Relaxed surfaces of Sc2PAs (Fd-3m)

Miller indices refer to the conventional cell with roughly a = 10.8 Å. A slab's termination, or an adsorbate's site, needn't be the most stable one. Unless it was free, the lattice is the bulk crystal's, which may come from another functional.

A (100) slab (8 As, 8 P and 16 Sc atoms), relaxed in RPBE:
32
Lattice="7.7029 0 0 0 7.7029 0 0 0 23.1334" pbc="T T F"
As 0.005 3.851 7.338
As 3.846 3.851 7.338
P 0.006 0 7.434
P 3.845 0 7.434
Sc 1.926 1.88 7.625
Sc 5.777 1.877 7.579
Sc 1.926 5.823 7.625
Sc 5.777 5.826 7.579
Sc 0.045 0 10.15
Sc 3.807 0 10.15
P 1.926 1.93 10.234
As 5.777 1.93 10.236
Sc 0.046 3.851 10.195
Sc 3.806 3.851 10.195
P 1.926 5.773 10.234
As 5.777 5.773 10.236
As 0.005 0 12.898
As 3.847 0 12.898
Sc 1.926 1.971 12.939
P 0.004 3.851 12.899
P 3.847 3.851 12.899
Sc 1.926 5.732 12.939
Sc 5.777 1.97 12.983
Sc 5.777 5.733 12.983
Sc 3.897 3.851 15.509
Sc 7.657 3.851 15.509
Sc 3.9 0 15.554
Sc 7.654 0 15.554
P 5.777 1.932 15.699
P 5.777 5.771 15.699
As 1.926 1.931 15.795
As 1.926 5.772 15.795

A (100) slab with O added as an adsorbate (8 As, 1 O, 8 P and 16 Sc atoms), relaxed in RPBE with the first 16 atoms held:
33
Lattice="7.7029 0 0 0 7.7029 0 0 0 23.1334" pbc="T T F"
As 0.005 3.851 6.088
As 3.846 3.851 6.088
P 0.006 0 6.184
P 3.845 0 6.184
Sc 5.777 1.877 6.329
Sc 5.777 5.826 6.329
Sc 1.926 1.88 6.375
Sc 1.926 5.823 6.375
Sc 0.045 0 8.9
Sc 3.807 0 8.9
Sc 0.046 3.851 8.945
Sc 3.806 3.851 8.945
P 1.926 1.93 8.984
As 5.777 1.93 8.986
P 1.926 5.773 8.984
As 5.777 5.773 8.986
P 0.024 3.838 11.635
P 3.827 3.838 11.635
Sc 1.926 1.949 11.7
Sc 5.777 1.963 11.706
Sc 1.926 5.739 11.677
Sc 5.777 5.702 11.728
As 3.86 7.7 11.678
As 7.695 7.7 11.678
Sc 0.076 3.891 14.246
Sc 3.776 3.891 14.246
P 5.777 5.59 14.339
Sc 3.994 7.678 14.374
Sc 7.561 7.678 14.374
P 5.777 2.171 14.486
As 1.926 1.869 14.56
As 1.926 5.828 14.596
O 5.777 0.678 15.334

A (100) slab with O added as an adsorbate (8 As, 1 O, 8 P and 16 Sc atoms), relaxed in RPBE with the first 16 atoms held:
33
Lattice="7.7029 0 0 0 7.7029 0 0 0 23.1334" pbc="T T F"
As 0.005 3.851 6.088
As 3.846 3.851 6.088
P 0.006 0 6.184
P 3.845 0 6.184
Sc 5.777 1.877 6.329
Sc 5.777 5.826 6.329
Sc 1.926 1.88 6.375
Sc 1.926 5.823 6.375
Sc 0.045 0 8.9
Sc 3.807 0 8.9
Sc 0.046 3.851 8.945
Sc 3.806 3.851 8.945
P 1.926 1.93 8.984
As 5.777 1.93 8.986
P 1.926 5.773 8.984
As 5.777 5.773 8.986
P 3.84 3.882 11.627
As 3.838 7.668 11.628
As 0.009 0.025 11.689
Sc 1.938 1.972 11.661
Sc 5.736 1.968 11.725
P 0.006 3.823 11.685
Sc 1.897 5.728 11.704
Sc 5.805 5.73 11.729
Sc 3.931 4.018 14.235
P 5.508 1.924 14.334
Sc 7.632 3.705 14.346
Sc 3.936 7.52 14.287
Sc 7.631 0.138 14.392
P 5.847 5.765 14.489
As 2.279 1.924 14.588
As 1.839 5.765 14.568
O 0.489 1.934 15.303
